Relaxed point defects in Ba2TiO4 (I4/mmm)

Each is one defect in a periodic cell, named by the atoms that it adds and removes. Nearby atoms may have rearranged, and its site needn't be the most stable one. Unless it was free, the lattice is the bulk crystal's, which may come from another functional.

One interstitial O atom (Ba18O37Ti9, charge -2), loosely relaxed in r2SCAN:
64
Lattice="-6.0086 -6.0086 -6.6738 -6.0086 6.0086 -6.6738 6.0086 -6.0086 -6.6738" pbc="T T T"
O -6.006 -6.006 -18.063
O -4 -8.008 -15.355
O -3.997 -4.005 -15.393
Ba -6 -5.992 -15.31
Ba -2.008 -5.988 -15.286
Ba -6.004 -2.023 -15.311
Ba -2.005 -2.028 -15.283
O -6.042 -4.006 -13.466
O -0.023 -10.016 -13.353
O -2.002 -8.038 -13.401
O -4.01 -6.015 -13.38
O -4.01 -1.996 -13.38
Ti -4.026 -4.012 -13.341
O -2 -4.007 -13.329
O -8.01 -2.037 -13.279
O -4.27 -4.007 -11.504
O 0.267 -4.004 -11.508
O 0.005 -8.02 -11.39
Ba -2.003 -6.002 -11.382
Ba -9.998 -1.975 -11.43
Ba -6.021 -1.98 -11.431
Ba -2.009 -2.012 -11.383
O -4.011 0.007 -11.388
O -8.009 0.007 -11.346
O -2 -4.005 -10.037
O 2.008 -6.014 -8.679
Ba -3.993 -4.006 -8.69
Ba -0.008 -4.008 -8.689
O -6.013 -1.999 -8.68
O -6.01 2 -8.719
O -2.002 2 -8.726
O -2.002 -6.26 -8.558
Ba 4.006 -4.007 -8.634
O -1.999 -1.75 -8.557
Ba -4.009 0.012 -8.636
Ba -4.009 3.989 -8.634
O -3.966 2.002 -6.79
Ti -6.012 -6.003 -6.701
O -4.013 -6.005 -6.682
Ti -2.001 -6.025 -6.718
O 0.008 -6.005 -6.684
Ti 2.009 -6.01 -6.701
O 4.005 -5.983 -6.726
O -2.003 -4.004 -6.745
O 2.028 -4.006 -6.679
Ti -6.014 -2.007 -6.701
O -4.013 -2.007 -6.682
Ti -2.003 -1.993 -6.718
O 0.009 -2.006 -6.683
Ti 2.008 -2.014 -6.703
O -6.005 -0.009 -6.709
Ti -6.003 2.003 -6.672
Ti -2.008 2.001 -6.686
O -6.005 4.012 -6.706
O -2.002 0.037 -6.606
Ba -3.989 -4.009 -4.779
Ba -0.017 -4.008 -4.786
Ba 4.007 -4.006 -4.763
Ba -3.996 -0.028 -4.755
Ba -0.012 -0.025 -4.756
O -2.001 -2.008 -4.673
O 1.997 -2.009 -4.716
O -2.001 2.002 -4.687
O -0.004 -0.006 -2.006
